Relaxed structures from a DFT study of interstitial N in SiC (P63mc)

They can include metastable forms and reference structures, such as a clean host or a free molecule. Learned potentials proposed many of the starting structures, and made any amorphous part.

A periodic cell (C200NSi200, charge +1), relaxed in HSE06:
401
Lattice="15.3642 0 0 -7.6821 13.3058 0 0 0 20.1129" pbc="T T T"
Si 0 -0.001 -0.001
Si 3.072 0 0
Si 6.146 0.002 0.001
Si 9.218 0.002 0.001
Si 12.291 0 0
Si 4.61 2.663 0
Si 7.682 2.663 0.003
Si 10.754 2.663 0
Si 6.146 5.324 0
Si 9.218 5.324 0
Si 7.682 7.984 -0.001
Si -6.146 10.644 0.001
Si 6.146 10.644 0.001
C 0 0.002 1.885
C 3.071 0.004 1.886
C 6.145 0.006 1.886
C 9.219 0.006 1.886
C 12.292 0.004 1.886
C -1.537 2.665 1.882
C 1.536 2.665 1.882
C 4.609 2.666 1.886
C 7.682 2.665 1.889
C 10.755 2.666 1.886
C -3.075 5.328 1.88
C 0 5.331 1.878
C 3.074 5.328 1.88
C 6.145 5.326 1.886
C 9.218 5.326 1.886
C -4.61 7.988 1.884
C -1.541 7.994 1.873
C 1.541 7.994 1.873
C 4.609 7.988 1.884
C 7.682 7.987 1.886
C -6.146 10.647 1.887
C 6.146 10.647 1.887
C -3.075 10.651 1.883
C 0 10.652 1.88
C 3.075 10.651 1.883
Si 0 1.776 2.506
Si 3.074 1.778 2.509
Si 6.145 1.78 2.515
Si 9.219 1.78 2.515
Si 12.29 1.778 2.509
Si -1.539 4.441 2.499
Si 1.539 4.441 2.499
Si 4.609 4.44 2.512
Si 7.682 4.44 2.514
Si 10.755 4.44 2.512
Si -3.073 7.102 2.507
Si 0 7.117 2.486
Si 3.073 7.102 2.507
Si 6.145 7.1 2.513
Si 9.218 7.1 2.513
Si -4.609 9.762 2.512
Si -1.538 9.768 2.505
Si 1.537 9.768 2.505
Si 4.609 9.762 2.512
Si 7.682 9.76 2.514
Si -6.146 12.421 2.513
Si -3.073 12.424 2.511
Si 0 12.426 2.512
Si 3.073 12.424 2.511
Si 6.146 12.421 2.513
C 0 1.776 4.399
C 3.073 1.78 4.403
C 6.144 1.783 4.409
C 9.22 1.783 4.409
C 12.29 1.78 4.402
C -1.536 4.445 4.391
C 1.535 4.445 4.391
C 4.607 4.442 4.406
C 7.682 4.442 4.407
C 10.756 4.442 4.406
C -3.071 7.104 4.402
C 0 7.138 4.365
C 3.07 7.104 4.402
C 6.145 7.101 4.406
C 9.219 7.101 4.406
C -4.609 9.763 4.405
C -1.538 9.776 4.396
C 1.538 9.776 4.396
C 4.608 9.763 4.405
C 7.682 9.761 4.407
C -6.146 12.423 4.407
C -3.074 12.429 4.404
C 0 12.431 4.404
C 3.074 12.429 4.404
C 6.146 12.423 4.407
Si 0 5.374 4.95
Si 0 0.002 5.024
Si 3.072 0.006 5.023
Si 6.145 0.009 5.025
Si 9.219 0.009 5.025
Si 12.291 0.005 5.023
Si -1.539 2.665 5.003
Si 1.538 2.665 5.003
Si 4.607 2.669 5.029
Si 7.682 2.669 5.028
Si 10.756 2.669 5.028
Si -3.072 5.329 5.02
Si 3.072 5.329 5.02
Si 6.145 5.328 5.026
Si 9.219 5.328 5.026
Si -4.609 7.989 5.024
Si -1.538 8.007 5.008
Si 1.538 8.007 5.008
Si 4.609 7.989 5.024
Si 7.682 7.987 5.026
Si -6.146 10.647 5.026
Si 6.145 10.647 5.026
Si -3.074 10.656 5.021
Si 0 10.659 5.019
Si 3.074 10.656 5.021
C 0 5.427 6.807
C 0 -0.001 6.919
C 3.069 0.01 6.912
C 6.144 0.011 6.913
C 9.22 0.011 6.913
C 12.294 0.01 6.912
C -1.522 2.673 6.905
C 1.52 2.674 6.906
C 4.598 2.67 6.921
C 7.682 2.668 6.916
C 10.766 2.67 6.92
C -3.068 5.327 6.915
C 3.068 5.327 6.915
C 6.144 5.326 6.914
C 9.22 5.326 6.914
C -4.608 7.988 6.912
C -1.54 8.018 6.895
C 1.54 8.018 6.895
C 4.607 7.988 6.912
C 7.682 7.985 6.913
C -6.145 10.646 6.914
C 6.145 10.646 6.914
C -3.075 10.66 6.908
C 0 10.663 6.907
C 3.074 10.66 6.907
Si -0.001 3.668 7.319
Si 1.532 0.886 7.537
Si 4.607 0.893 7.542
Si 7.682 0.894 7.542
Si 10.756 0.893 7.542
Si 13.831 0.886 7.536
Si 3.055 3.553 7.547
Si 6.142 3.553 7.542
Si 9.221 3.553 7.542
Si 12.308 3.553 7.547
Si 4.608 6.213 7.54
Si 7.682 6.211 7.541
Si 10.755 6.213 7.54
Si -1.547 6.253 7.507
Si 1.547 6.253 7.507
Si -3.078 8.89 7.533
Si 0 8.895 7.531
Si 3.078 8.89 7.533
Si 6.145 8.869 7.541
Si 9.218 8.869 7.541
Si -4.611 11.536 7.539
Si -1.538 11.544 7.539
Si 1.538 11.544 7.539
Si 4.61 11.536 7.539
Si 7.682 11.525 7.543
N -0.002 4.096 9.006
C 1.559 0.797 9.435
C 13.804 0.796 9.435
C 4.608 0.884 9.438
C 7.682 0.89 9.436
C 10.755 0.884 9.438
C 6.143 3.547 9.436
C 9.221 3.547 9.436
C 4.602 6.2 9.433
C 7.682 6.203 9.434
C 10.763 6.2 9.433
C -1.569 6.293 9.409
C 1.569 6.294 9.409
C -3.085 8.89 9.427
C 0 8.896 9.428
C 3.085 8.89 9.427
C 6.145 8.857 9.433
C 9.219 8.857 9.433
C -4.604 11.509 9.433
C -1.539 11.539 9.433
C 1.538 11.539 9.433
C 4.603 11.509 9.433
C 7.682 11.501 9.436
C 3.047 3.533 9.452
C 12.317 3.532 9.452
C 0 3.046 9.793
Si 0.001 5.559 10
Si 6.15 0.002 10.059
Si 9.214 0.002 10.059
Si 4.62 2.656 10.065
Si 7.682 2.66 10.059
Si 10.744 2.656 10.065
Si -3.06 5.327 10.056
Si 3.06 5.327 10.057
Si 6.144 5.321 10.057
Si 9.22 5.321 10.057
Si -4.607 7.979 10.054
Si -1.554 8.042 10.051
Si 1.554 8.042 10.051
Si 4.607 7.979 10.054
Si 7.682 7.975 10.056
Si -3.07 10.646 10.057
Si 3.07 10.646 10.057
Si 6.141 10.625 10.058
Si 9.223 10.625 10.058
Si 0 10.662 10.055
Si -4.578 13.256 10.065
Si 4.577 13.255 10.064
Si 7.682 13.253 10.069
Si 1.699 2.477 10.191
Si 13.664 2.475 10.189
C 7.682 2.659 11.944
C -3.069 5.316 11.938
C 0 5.287 11.871
C 3.069 5.317 11.938
C 6.144 5.318 11.942
C 9.22 5.318 11.942
C -4.607 7.977 11.939
C -1.536 7.983 11.936
C 1.536 7.983 11.936
C 4.607 7.977 11.939
C 7.682 7.976 11.942
C -3.069 10.637 11.943
C 0 10.644 11.942
C 3.069 10.637 11.943
C 6.143 10.634 11.943
C 9.221 10.634 11.943
C -1.535 13.303 11.946
C 1.535 13.303 11.946
C 1.568 2.616 12.031
C 13.797 2.616 12.03
C 4.612 2.653 11.951
C 10.752 2.653 11.951
C -4.6 13.289 11.953
C 4.6 13.289 11.952
C 7.682 13.287 11.951
Si 0 1.737 12.616
Si 3.111 1.742 12.626
Si 12.253 1.742 12.625
Si 6.152 1.769 12.579
Si 9.212 1.769 12.579
Si -1.546 4.423 12.566
Si 1.546 4.423 12.567
Si 4.611 4.43 12.575
Si 7.682 4.432 12.574
Si 10.753 4.43 12.575
Si -3.072 7.094 12.57
Si 0 7.092 12.555
Si 3.072 7.094 12.57
Si 6.145 7.092 12.572
Si 9.219 7.092 12.572
Si -4.606 9.749 12.573
Si 4.606 9.749 12.573
Si 7.682 9.748 12.574
Si -1.533 9.756 12.576
Si 1.533 9.756 12.576
Si -6.139 12.402 12.582
Si -3.063 12.405 12.581
Si 0 12.416 12.576
Si 3.063 12.405 12.581
Si 6.139 12.402 12.582
C 0 7.082 14.446
C 0 1.759 14.488
C 3.087 1.759 14.496
C 6.148 1.77 14.468
C 9.216 1.77 14.468
C 12.277 1.759 14.496
C -1.533 4.428 14.455
C 1.532 4.428 14.456
C 4.608 4.429 14.464
C 7.682 4.432 14.464
C 10.756 4.429 14.464
C -3.072 7.091 14.459
C 3.072 7.091 14.459
C 6.145 7.092 14.462
C 9.219 7.092 14.462
C -4.607 9.752 14.463
C -1.534 9.752 14.464
C 1.534 9.752 14.464
C 4.607 9.752 14.464
C 7.682 9.752 14.464
C -6.143 12.411 14.471
C -3.069 12.411 14.47
C 0 12.415 14.466
C 3.069 12.411 14.469
C 6.143 12.411 14.47
Si 1.541 2.653 15.094
Si 4.618 2.658 15.1
Si 7.682 2.659 15.091
Si 10.746 2.658 15.1
Si 13.824 2.653 15.094
Si 0 5.314 15.084
Si 3.072 5.318 15.083
Si 6.146 5.319 15.086
Si 9.218 5.319 15.086
Si 12.292 5.318 15.083
Si -1.536 7.977 15.079
Si 1.536 7.977 15.079
Si 4.609 7.978 15.084
Si 7.682 7.978 15.086
Si 10.755 7.978 15.084
Si -3.071 10.637 15.088
Si 0 10.641 15.088
Si 3.071 10.637 15.088
Si 6.145 10.636 15.089
Si 9.22 10.636 15.089
Si -4.604 13.291 15.102
Si -1.534 13.302 15.091
Si 1.534 13.302 15.091
Si 4.604 13.291 15.102
Si 7.682 13.291 15.1
C 1.538 2.659 16.975
C 4.613 2.66 16.98
C 7.682 2.66 16.974
C 10.751 2.66 16.979
C 13.826 2.659 16.974
C -3.072 5.319 16.967
C 0 5.319 16.966
C 3.072 5.319 16.967
C 6.146 5.32 16.971
C 9.218 5.32 16.971
C -1.535 7.979 16.964
C 1.535 7.979 16.964
C 4.609 7.98 16.968
C 7.682 7.98 16.97
C 10.755 7.98 16.968
C -3.072 10.641 16.971
C 0 10.643 16.971
C 3.072 10.641 16.971
C 6.145 10.64 16.973
C 9.219 10.64 16.973
C -4.608 13.299 16.981
C -1.536 13.304 16.974
C 1.536 13.304 16.974
C 4.608 13.299 16.981
C 7.682 13.299 16.979
Si 1.537 0.883 17.604
Si 4.611 0.885 17.605
Si 7.682 0.886 17.604
Si 10.753 0.885 17.605
Si 13.827 0.883 17.604
Si 0 3.546 17.6
Si 3.074 3.547 17.602
Si 6.148 3.548 17.605
Si 9.216 3.548 17.605
Si 12.29 3.547 17.602
Si -1.537 6.207 17.596
Si 1.536 6.207 17.596
Si 4.609 6.207 17.598
Si 7.682 6.208 17.6
Si 10.755 6.207 17.598
Si -3.073 8.868 17.596
Si 0 8.869 17.595
Si 3.073 8.868 17.596
Si 6.145 8.867 17.6
Si 9.219 8.867 17.6
Si -4.609 11.526 17.605
Si -1.537 11.53 17.601
Si 1.536 11.53 17.601
Si 4.609 11.526 17.605
Si 7.682 11.525 17.604
C 1.536 0.887 19.493
C 4.609 0.888 19.495
C 7.682 0.889 19.494
C 10.755 0.888 19.494
C 13.828 0.887 19.493
C 0 3.55 19.49
C 3.073 3.55 19.492
C 6.147 3.55 19.495
C 9.217 3.55 19.495
C 12.291 3.55 19.491
C -1.537 6.211 19.486
C 1.537 6.211 19.486
C 4.61 6.21 19.489
C 7.682 6.21 19.491
C 10.754 6.21 19.489
C -3.075 8.872 19.486
C 0 8.873 19.485
C 3.074 8.872 19.486
C 6.146 8.87 19.491
C 9.218 8.87 19.491
C -4.611 11.531 19.493
C -1.537 11.534 19.491
C 1.537 11.534 19.491
C 4.61 11.531 19.493
C 7.682 11.53 19.494
Si -1.537 2.662 20.109
Si 1.536 2.662 20.109
Si -3.074 5.325 20.108
Si 0 5.325 20.105
Si 3.074 5.325 20.108
Si -4.61 7.985 20.11
Si -1.539 7.987 20.103
Si 1.539 7.987 20.103
Si 4.609 7.985 20.11
Si -3.074 10.646 20.11
Si 0 10.647 20.108
Si 3.073 10.646 20.11

A periodic cell (C200NSi200, net moment 1 μB), relaxed in HSE06:
401
Lattice="15.3642 0 0 -7.6821 13.3058 0 0 0 20.1129" pbc="T T T"
Si 0 0.002 0.001
Si 3.073 0.002 0.001
Si 6.147 0.001 0.001
Si 9.218 0 0
Si 12.29 0.001 0.001
Si -1.537 2.663 0.001
Si 1.536 2.663 0.004
Si 4.609 2.663 0.001
Si 0 5.324 0
Si 3.073 5.324 0
Si 1.536 7.984 0
Si 0 10.644 0.002
Si 3.072 10.644 0.002
C -0.001 0.007 1.887
C 3.074 0.007 1.887
C 6.147 0.005 1.886
C 9.218 0.003 1.886
C 12.289 0.005 1.886
C -1.537 2.667 1.886
C 1.536 2.666 1.889
C 4.61 2.667 1.886
C 7.683 2.665 1.881
C 10.754 2.665 1.881
C -3.071 5.329 1.879
C 0 5.327 1.886
C 3.073 5.327 1.886
C 6.144 5.329 1.879
C 9.218 5.333 1.875
C -4.603 7.996 1.869
C -1.536 7.988 1.883
C 1.536 7.987 1.886
C 4.609 7.988 1.883
C 7.676 7.996 1.869
C 0.001 10.648 1.887
C 3.072 10.648 1.887
C -6.146 10.653 1.879
C -3.07 10.652 1.882
C 6.143 10.652 1.882
Si -0.001 1.781 2.517
Si 3.074 1.781 2.517
Si 6.146 1.78 2.512
Si 9.218 1.778 2.51
Si 12.291 1.78 2.512
Si -1.537 4.441 2.514
Si 1.536 4.441 2.516
Si 4.61 4.441 2.514
Si 7.68 4.442 2.501
Si 10.757 4.442 2.501
Si -3.074 7.103 2.508
Si -0.001 7.101 2.514
Si 3.073 7.101 2.514
Si 6.146 7.103 2.508
Si 9.218 7.12 2.482
Si -4.608 9.769 2.505
Si -1.536 9.763 2.513
Si 1.536 9.761 2.516
Si 4.609 9.763 2.513
Si 7.681 9.769 2.505
Si -6.146 12.427 2.513
Si -3.072 12.426 2.513
Si 0.001 12.423 2.517
Si 3.072 12.423 2.517
Si 6.144 12.426 2.513
C -0.002 1.785 4.41
C 3.075 1.785 4.41
C 6.146 1.782 4.404
C 9.218 1.779 4.401
C 12.29 1.782 4.404
C -1.539 4.443 4.406
C 1.536 4.443 4.408
C 4.612 4.443 4.406
C 7.683 4.448 4.388
C 10.754 4.448 4.388
C -3.076 7.106 4.401
C -0.001 7.102 4.406
C 3.074 7.102 4.406
C 6.148 7.106 4.401
C 9.218 7.146 4.354
C -4.607 9.779 4.394
C -1.537 9.765 4.405
C 1.536 9.762 4.408
C 4.61 9.765 4.405
C 7.68 9.779 4.394
C -6.146 12.434 4.404
C -3.071 12.431 4.404
C 0.001 12.425 4.41
C 3.072 12.425 4.41
C 6.143 12.431 4.404
Si 9.218 5.383 4.947
Si -0.002 0.011 5.028
Si 3.074 0.011 5.028
Si 6.147 0.009 5.029
Si 9.218 0.006 5.034
Si 12.289 0.009 5.029
Si -1.541 2.67 5.033
Si 1.536 2.67 5.03
Si 4.613 2.67 5.033
Si 7.682 2.669 5.015
Si 10.755 2.669 5.015
Si -3.077 5.33 5.023
Si -0.002 5.329 5.028
Si 3.074 5.329 5.028
Si 6.15 5.33 5.023
Si -4.61 8.009 5.009
Si -1.538 7.99 5.026
Si 1.536 7.988 5.028
Si 4.611 7.99 5.026
Si 7.682 8.009 5.009
Si 0 10.65 5.029
Si 3.073 10.65 5.029
Si -6.146 10.661 5.02
Si -3.072 10.659 5.023
Si 6.144 10.659 5.023
C 9.218 5.445 6.783
C -0.002 0.013 6.914
C 3.075 0.013 6.914
C 6.151 0.011 6.914
C 9.218 0.002 6.925
C 12.286 0.011 6.915
C 1.536 2.669 6.917
C 4.622 2.671 6.922
C 7.699 2.677 6.908
C 10.737 2.677 6.908
C 13.815 2.671 6.922
C -0.003 5.326 6.915
C 3.075 5.326 6.915
C 6.152 5.33 6.914
C 12.285 5.33 6.914
C -4.605 8.023 6.893
C -1.539 7.989 6.912
C 1.536 7.985 6.914
C 4.611 7.989 6.912
C 7.678 8.023 6.893
C -0.001 10.647 6.916
C 3.073 10.647 6.916
C -6.146 10.666 6.906
C -3.071 10.662 6.907
C 6.143 10.662 6.907
Si 9.218 3.689 7.352
Si 1.536 0.895 7.543
Si 4.614 0.894 7.545
Si 13.823 0.894 7.545
Si -0.006 3.552 7.545
Si 3.079 3.552 7.545
Si -1.541 6.213 7.542
Si 1.536 6.21 7.543
Si 4.613 6.213 7.542
Si 7.679 6.254 7.509
Si 10.758 6.254 7.509
Si -3.069 8.892 7.535
Si -0.001 8.87 7.542
Si 3.073 8.87 7.542
Si 6.142 8.892 7.535
Si 9.218 8.896 7.532
Si -4.608 11.545 7.54
Si -1.535 11.539 7.543
Si 1.536 11.529 7.547
Si 4.608 11.539 7.543
Si 7.68 11.545 7.54
Si 7.688 0.894 7.556
Si 10.748 0.894 7.556
Si 6.171 3.554 7.554
Si 12.266 3.554 7.554
N 9.218 4.157 8.971
C 7.64 0.775 9.447
C 10.797 0.775 9.447
C 1.536 0.889 9.437
C 4.609 0.881 9.44
C 13.828 0.881 9.44
C -0.005 3.545 9.438
C 3.077 3.545 9.438
C -1.545 6.199 9.433
C 1.536 6.2 9.435
C 4.617 6.199 9.433
C 7.645 6.311 9.409
C 10.792 6.311 9.409
C -3.06 8.893 9.427
C -0.001 8.854 9.434
C 3.074 8.854 9.434
C 6.132 8.893 9.427
C 9.218 8.9 9.428
C -4.608 11.54 9.434
C -1.547 11.5 9.435
C 1.536 11.497 9.438
C 4.62 11.5 9.435
C 7.681 11.54 9.434
C 6.176 3.529 9.453
C 12.261 3.529 9.453
C 9.218 3.027 9.744
Si 6.168 5.325 10.05
Si 12.269 5.325 10.05
Si 9.218 5.54 9.974
Si -4.591 8.042 10.05
Si 7.663 8.042 10.05
Si 0.003 0.003 10.06
Si 3.07 0.003 10.06
Si 1.536 2.66 10.058
Si 4.611 2.655 10.064
Si 13.826 2.655 10.064
Si -0.004 5.318 10.056
Si 3.077 5.318 10.056
Si -1.541 7.977 10.052
Si 1.536 7.972 10.055
Si 4.614 7.977 10.052
Si -3.077 10.643 10.057
Si -0.005 10.624 10.057
Si 3.078 10.624 10.057
Si 6.149 10.643 10.057
Si -6.146 10.662 10.054
Si -1.568 13.248 10.067
Si 4.64 13.248 10.067
Si 1.536 13.257 10.065
Si 7.568 2.479 10.17
Si 10.868 2.479 10.171
C 1.536 2.657 11.944
C -0.002 5.315 11.942
C 3.075 5.315 11.942
C 6.151 5.314 11.935
C 9.218 5.287 11.863
C 12.286 5.314 11.935
C -4.611 7.983 11.937
C -1.54 7.975 11.939
C 1.536 7.974 11.942
C 4.613 7.975 11.939
C 7.683 7.983 11.937
C -6.146 10.644 11.943
C -3.079 10.634 11.945
C -0.003 10.631 11.944
C 3.076 10.631 11.944
C 6.152 10.635 11.945
C -7.68 13.301 11.948
C -4.612 13.301 11.948
C 4.606 2.65 11.952
C 7.641 2.603 12.027
C 10.796 2.603 12.027
C 13.831 2.65 11.952
C -1.551 13.282 11.957
C 1.536 13.283 11.952
C 4.623 13.282 11.957
Si 9.218 7.081 12.547
Si 6.113 1.74 12.622
Si 9.218 1.741 12.604
Si 12.324 1.74 12.622
Si 0.005 1.768 12.577
Si 3.068 1.768 12.577
Si -1.538 4.427 12.57
Si 1.536 4.43 12.572
Si 4.611 4.427 12.57
Si 7.678 4.41 12.551
Si 10.759 4.41 12.551
Si -3.077 7.089 12.565
Si -0.002 7.089 12.57
Si 3.074 7.089 12.57
Si 6.149 7.089 12.565
Si -1.541 9.747 12.572
Si 1.536 9.747 12.572
Si 4.614 9.747 12.572
Si -4.614 9.753 12.575
Si 7.687 9.753 12.575
Si -6.146 12.415 12.576
Si -3.083 12.403 12.582
Si -0.006 12.402 12.579
Si 3.079 12.402 12.579
Si 6.155 12.403 12.582
C 7.686 4.425 14.45
C 10.751 4.425 14.45
C 9.218 7.079 14.444
C 0.003 1.768 14.469
C 3.069 1.768 14.469
C 6.128 1.755 14.498
C 9.218 1.756 14.485
C 12.308 1.755 14.498
C -1.538 4.427 14.463
C 1.536 4.43 14.464
C 4.611 4.427 14.463
C -3.074 7.088 14.457
C -0.001 7.09 14.462
C 3.074 7.09 14.462
C 6.147 7.088 14.457
C -4.612 9.75 14.465
C -1.539 9.75 14.464
C 4.612 9.75 14.464
C 7.685 9.75 14.465
C 1.536 9.75 14.464
C -6.146 12.413 14.467
C -3.079 12.408 14.472
C -0.003 12.409 14.471
C 3.076 12.409 14.471
C 6.152 12.408 14.472
Si 7.678 2.65 15.087
Si 10.759 2.65 15.087
Si -1.529 2.655 15.098
Si 1.536 2.657 15.089
Si 4.601 2.655 15.098
Si -0.001 5.317 15.084
Si 3.074 5.317 15.084
Si 6.149 5.314 15.078
Si 9.218 5.31 15.077
Si 12.288 5.314 15.078
Si -1.538 7.976 15.082
Si 1.536 7.976 15.084
Si 4.611 7.976 15.082
Si 7.684 7.973 15.076
Si 10.753 7.973 15.076
Si -3.076 10.635 15.088
Si -0.002 10.635 15.087
Si 3.074 10.635 15.087
Si 6.148 10.635 15.088
Si 9.218 10.639 15.087
Si -7.68 13.3 15.09
Si -4.612 13.3 15.09
Si -1.543 13.29 15.101
Si 1.536 13.291 15.096
Si 4.615 13.29 15.101
C -1.533 2.659 16.98
C 1.536 2.659 16.975
C 4.605 2.659 16.98
C 7.68 2.657 16.972
C 10.756 2.657 16.972
C 0 5.319 16.97
C 3.073 5.319 16.97
C 6.147 5.317 16.965
C 9.218 5.317 16.963
C 12.29 5.317 16.965
C -1.537 7.979 16.967
C 1.536 7.979 16.97
C 4.61 7.979 16.967
C 7.684 7.978 16.963
C 10.753 7.978 16.963
C -6.146 10.643 16.971
C -3.074 10.64 16.972
C 0 10.639 16.973
C 3.073 10.639 16.973
C 6.146 10.64 16.972
C -7.682 13.304 16.975
C -4.61 13.304 16.975
C -1.538 13.297 16.982
C 1.536 13.298 16.978
C 4.61 13.297 16.982
Si 1.536 0.886 17.604
Si 4.608 0.884 17.605
Si 7.682 0.882 17.602
Si 10.755 0.882 17.602
Si 13.829 0.884 17.605
Si 0.002 3.547 17.605
Si 3.071 3.547 17.605
Si 6.145 3.546 17.6
Si 9.218 3.544 17.597
Si 12.292 3.546 17.6
Si -1.537 6.206 17.596
Si 1.536 6.206 17.599
Si 4.61 6.206 17.596
Si 7.683 6.205 17.593
Si 10.754 6.205 17.593
Si -3.073 8.866 17.594
Si 0 8.866 17.599
Si 3.073 8.866 17.599
Si 6.146 8.866 17.594
Si 9.218 8.868 17.593
Si -4.609 11.529 17.6
Si -1.536 11.525 17.604
Si 1.536 11.525 17.603
Si 4.609 11.525 17.604
Si 7.682 11.529 17.6
C 1.536 0.889 19.494
C 4.61 0.888 19.495
C 7.682 0.887 19.492
C 10.754 0.887 19.492
C 13.827 0.888 19.495
C 0.001 3.55 19.495
C 3.072 3.55 19.495
C 6.145 3.549 19.491
C 9.218 3.549 19.488
C 12.292 3.549 19.491
C -1.536 6.21 19.488
C 1.536 6.21 19.491
C 4.609 6.21 19.488
C 7.681 6.211 19.484
C 10.756 6.211 19.484
C -3.071 8.872 19.484
C 0 8.87 19.491
C 3.072 8.87 19.491
C 6.143 8.872 19.484
C 9.218 8.873 19.484
C -4.608 11.534 19.491
C -1.535 11.531 19.494
C 1.536 11.53 19.494
C 4.608 11.531 19.494
C 7.681 11.534 19.491
Si 7.682 2.662 20.109
Si 10.755 2.662 20.109
Si -3.072 5.325 20.107
Si 6.145 5.325 20.107
Si 9.218 5.325 20.104
Si -4.607 7.987 20.101
Si -1.536 7.984 20.11
Si 4.609 7.984 20.11
Si 7.679 7.987 20.101
Si -6.146 10.647 20.108
Si -3.072 10.646 20.11
Si 6.144 10.646 20.11
